Relaxed crystal structures

NdZr3F15 (R3m), relaxed in r2SCAN:
{"group": "R3m", "cell": {"a": 12.318, "c": 6.153}, "sites": [["Nd", "3a", 0, 0, -0.0011], ["Zr", "9b", 0.1437, 0.8563, 0.4934], ["F", "9b", 0.0738, 0.9262, 0.2823], ["F", "9b", 0.0791, 0.9209, 0.7353], ["F", "9b", 0.2201, 0.7799, 0.6766], ["F", "18c", 0.0806, 0.375, 0.2677]]}

NdHf3F15 (R3m), relaxed in r2SCAN:
{"group": "R3m", "cell": {"a": 12.239, "c": 6.122}, "sites": [["Nd", "3a", 0, 0, -0.0016], ["Hf", "9b", 0.144, 0.856, 0.4925], ["F", "9b", 0.0738, 0.9262, 0.2832], ["F", "9b", 0.0797, 0.9203, 0.7347], ["F", "9b", 0.2198, 0.7802, 0.6785], ["F", "18c", 0.0805, 0.3751, 0.2673]]}

NdLuF6 (Pmc21), relaxed in r2SCAN:
{"group": "Pmc2_1", "cell": {"a": 6.954, "b": 4.459, "c": 6.462}, "sites": [["Lu", "2a", 0, 0.8085, 0.368], ["Nd", "2b", 0.5, 0.6933, 0.6332], ["F", "2a", 0, 0.3569, 0.529], ["F", "2b", 0.5, 0.1782, 0.4857], ["F", "4c", 0.1783, 0.1172, 0.1628], ["F", "4c", 0.304, 0.3625, 0.834]]}

NdLuF6 (P321), relaxed in r2SCAN:
{"group": "P321", "cell": {"a": 6.879, "c": 7.002}, "sites": [["Lu", "3e", 0.6445, 0, 0], ["Nd", "3f", 0.3397, 0, 0.5], ["F", "1a", 0, 0, 0], ["F", "1b", 0, 0, 0.5], ["F", "2d", "1/3", "2/3", 0.913], ["F", "2d", "1/3", "2/3", 0.4458], ["F", "6g", 0.3957, 0.0823, 0.8389], ["F", "6g", 0.6448, 0.9472, 0.6796]]}

Sr3NdF9 (P4mm), relaxed in r2SCAN:
{"group": "P4mm", "cell": {"a": 5.79, "c": 5.76}, "sites": [["Sr", "1a", 0, 0, 0], ["Sr", "2c", 0.5, 0, 0.4833], ["Nd", "1b", 0.5, 0.5, 0.9506], ["F", "1b", 0.5, 0.5, 0.5381], ["F", "4d", 0.2392, 0.2392, 0.756], ["F", "4d", 0.2552, 0.2552, 0.2176]]}

Ba5Nd3F19 (R3m), relaxed in r2SCAN:
{"group": "R3m", "cell": {"a": 8.444, "c": 21.082}, "sites": [["Ba", "3a", 0, 0, 0.87], ["Ba", "3a", 0, 0, 0.3671], ["Ba", "9b", 0.4984, 0.5016, 0.8688], ["Nd", "9b", 0.8433, 0.1567, 0.0307], ["F", "3a", 0, 0, 0.0665], ["F", "9b", 0.1181, 0.8819, 0.9678], ["F", "9b", 0.1699, 0.8301, 0.0803], ["F", "9b", 0.8153, 0.1847, 0.9176], ["F", "9b", 0.1612, 0.8388, 0.8117], ["F", "9b", 0.5134, 0.4866, 0.0049], ["F", "3a", 0, 0, 0.4917], ["F", "3a", 0, 0, 0.2437], ["F", "3a", 0, 0, 0.7357]]}

KNdF4 (P-6), relaxed in r2SCAN:
{"group": "P-6", "cell": {"a": 6.431, "c": 7.378}, "sites": [["Nd", "2g", 0, 0, 0.2513], ["Nd", "1c", "1/3", "2/3", 0], ["K", "1d", "1/3", "2/3", 0.5], ["K", "1e", "2/3", "1/3", 0], ["K", "1f", "2/3", "1/3", 0.5], ["F", "6l", 0.599, 0.9575, 0.2233], ["F", "3j", 0.2439, 0.9962, 0], ["F", "3k", 0.2412, 0.0137, 0.5]]}

Ba3Nd2F12 (P-6), relaxed in LDA:
{"group": "P-6", "cell": {"a": 6.495, "c": 7.356}, "sites": [["Nd", "2g", 0, 0, 0.2564], ["Ba", "1c", "1/3", "2/3", 0], ["Ba", "1d", "1/3", "2/3", 0.5], ["Ba", "1e", "2/3", "1/3", 0], ["F", "6l", 0.6213, 0.9734, 0.2345], ["F", "3j", 0.2396, 0.0114, 0], ["F", "3k", 0.2351, 0.0016, 0.5]]}

NaNdF4 (P3), relaxed in r2SCAN:
{"group": "P3", "cell": {"a": 6.065, "c": 7.413}, "sites": [["Nd", "1a", 0, 0, 0.252], ["Nd", "1a", 0, 0, 0.7379], ["Nd", "1b", "1/3", "2/3", -0.0128], ["Na", "1b", "1/3", "2/3", 0.4844], ["Na", "1c", "2/3", "1/3", 0.0938], ["Na", "1c", "2/3", "1/3", 0.591], ["F", "3d", 0.5898, 0.9556, 0.2236], ["F", "3d", 0.5915, 0.9598, 0.7555], ["F", "3d", 0.2701, 0.0249, -0.0063], ["F", "3d", 0.2715, 0.0271, 0.4942]]}
